Relaxed structures: Fm-3m MgS(100) on Ibam Ba2ZnBi2(010)

4 cells of MgS(100) on 1 of Ba2ZnBi2(010), with [01-1] along [001]; the film is strained by −0.3% and −3.2% in the plane and +1.3% along its normal. The learned potential PET-MAD placed the film on the substrate, for up to three pairs of terminations. DFT then relaxed up to 6 Å on each side of the interface, with the rest of the substrate held and the rest of the film rigid, and the same atoms of each slab alone.

The interface (16 Ba, 16 Bi, 28 Mg, 28 S and 8 Zn atoms), relaxed in r2SCAN+rVV10:
96
Lattice="7.094 0 0 0 7.3039 0 0 0 57.6" pbc="T T F"
Ba 0.004 1.566 6.638
Ba 3.545 5.75 6.635
Bi 3.55 2.147 6.891
Bi 7.093 5.175 6.891
Zn 1.774 3.661 8.548
Zn 5.32 3.657 8.546
Bi 0.003 2.123 10.143
Bi 3.547 5.183 10.144
Ba 3.547 1.513 10.499
Ba 0 5.791 10.499
Ba 0 2.139 13.797
Ba 3.547 5.165 13.797
Bi 3.547 1.528 14.121
Bi 0 5.776 14.121
Zn 1.774 0 15.745
Zn 5.321 0 15.745
Bi 0 1.528 17.368
Bi 3.547 5.776 17.368
Ba 3.547 2.139 17.692
Ba 0 5.165 17.692
Ba 0 1.513 20.99
Ba 3.547 5.791 20.99
Bi 3.547 2.124 21.315
Bi 0 5.179 21.315
Zn 1.774 3.652 22.938
Zn 5.321 3.652 22.938
Bi 0 2.124 24.561
Bi 3.547 5.179 24.561
Ba 3.547 1.513 24.886
Ba 0 5.791 24.886
Ba 0.031 2.136 28.182
Ba 3.579 5.173 28.182
Bi 3.582 1.532 28.521
Bi 0.035 5.777 28.518
Zn 1.805 0.004 30.131
Zn 5.357 7.303 30.131
Bi 0.038 1.577 31.673
Bi 3.585 5.727 31.667
Ba 0.032 5.165 32.044
Ba 3.577 2.112 32.051
Mg 0.079 1.845 34.793
Mg 3.626 5.602 34.753
S 1.853 3.725 34.97
S 5.408 3.733 34.97
S 1.865 0.085 35.15
S 5.398 0.074 35.151
Mg 3.638 1.905 35.505
Mg 0.09 5.574 35.497
Mg 1.865 0.079 37.78
Mg 5.405 0.076 37.781
S 0.087 1.919 37.784
Mg 1.86 3.731 37.801
Mg 5.409 3.734 37.803
S 3.634 5.539 37.792
S 3.635 1.921 37.895
S 0.089 5.545 37.89
S 1.863 0.08 40.455
S 5.41 0.08 40.455
Mg 0.089 1.905 40.455
Mg 3.636 1.905 40.455
S 1.863 3.732 40.455
S 5.41 3.732 40.455
Mg 0.089 5.557 40.455
Mg 3.636 5.557 40.455
Mg 1.863 0.08 43.078
Mg 5.41 0.08 43.078
S 0.089 1.905 43.078
S 3.636 1.905 43.078
Mg 1.863 3.732 43.078
Mg 5.41 3.732 43.078
S 0.089 5.557 43.078
S 3.636 5.557 43.078
S 1.863 0.08 45.7
S 5.41 0.08 45.7
Mg 0.089 1.905 45.7
Mg 3.636 1.905 45.7
S 1.863 3.732 45.7
S 5.41 3.732 45.7
Mg 0.089 5.557 45.7
Mg 3.636 5.557 45.7
S 0.089 1.903 48.289
S 3.636 1.903 48.289
S 0.089 5.554 48.289
S 3.636 5.554 48.289
Mg 1.862 0.078 48.376
Mg 5.409 0.078 48.376
Mg 1.862 3.73 48.376
Mg 5.409 3.73 48.376
Mg 0.086 1.903 50.817
Mg 3.633 1.903 50.817
Mg 0.086 5.555 50.817
Mg 3.633 5.555 50.817
S 1.861 0.075 51.009
S 5.408 0.075 51.009
S 1.861 3.727 51.009
S 5.408 3.727 51.009

The strained slab of Fm-3m MgS(100) alone (28 Mg and 28 S atoms), relaxed in r2SCAN+rVV10:
56
Lattice="7.094 0 0 0 7.3039 0 0 0 30.24" pbc="T T F"
S 1.877 0.084 7.172
S 5.424 0.084 7.172
S 1.877 3.736 7.172
S 5.424 3.736 7.172
Mg 0.103 1.91 7.369
Mg 3.65 1.91 7.369
Mg 0.103 5.562 7.369
Mg 3.65 5.562 7.369
Mg 1.877 0.084 9.825
Mg 5.424 0.084 9.825
Mg 1.877 3.736 9.825
Mg 5.424 3.736 9.825
S 0.104 1.91 9.892
S 3.651 1.91 9.892
S 0.104 5.562 9.892
S 3.651 5.562 9.892
S 1.878 0.085 12.497
S 5.425 0.085 12.497
Mg 0.104 1.911 12.497
Mg 3.651 1.911 12.497
S 1.878 3.737 12.497
S 5.425 3.737 12.497
Mg 0.104 5.563 12.497
Mg 3.651 5.563 12.497
Mg 1.878 0.085 15.12
Mg 5.425 0.085 15.12
S 0.104 1.911 15.12
S 3.651 1.911 15.12
Mg 1.878 3.737 15.12
Mg 5.425 3.737 15.12
S 0.104 5.563 15.12
S 3.651 5.563 15.12
S 1.878 0.085 17.742
S 5.425 0.085 17.742
Mg 0.104 1.911 17.742
Mg 3.651 1.911 17.742
S 1.878 3.737 17.742
S 5.425 3.737 17.742
Mg 0.104 5.563 17.742
Mg 3.651 5.563 17.742
S 0.104 1.908 20.331
S 3.651 1.908 20.331
S 0.104 5.56 20.331
S 3.651 5.56 20.331
Mg 1.877 0.084 20.418
Mg 5.424 0.084 20.418
Mg 1.877 3.736 20.418
Mg 5.424 3.736 20.418
Mg 0.101 1.909 22.859
Mg 3.648 1.909 22.859
Mg 0.101 5.561 22.859
Mg 3.648 5.561 22.859
S 1.876 0.081 23.051
S 5.423 0.081 23.051
S 1.876 3.733 23.051
S 5.423 3.733 23.051
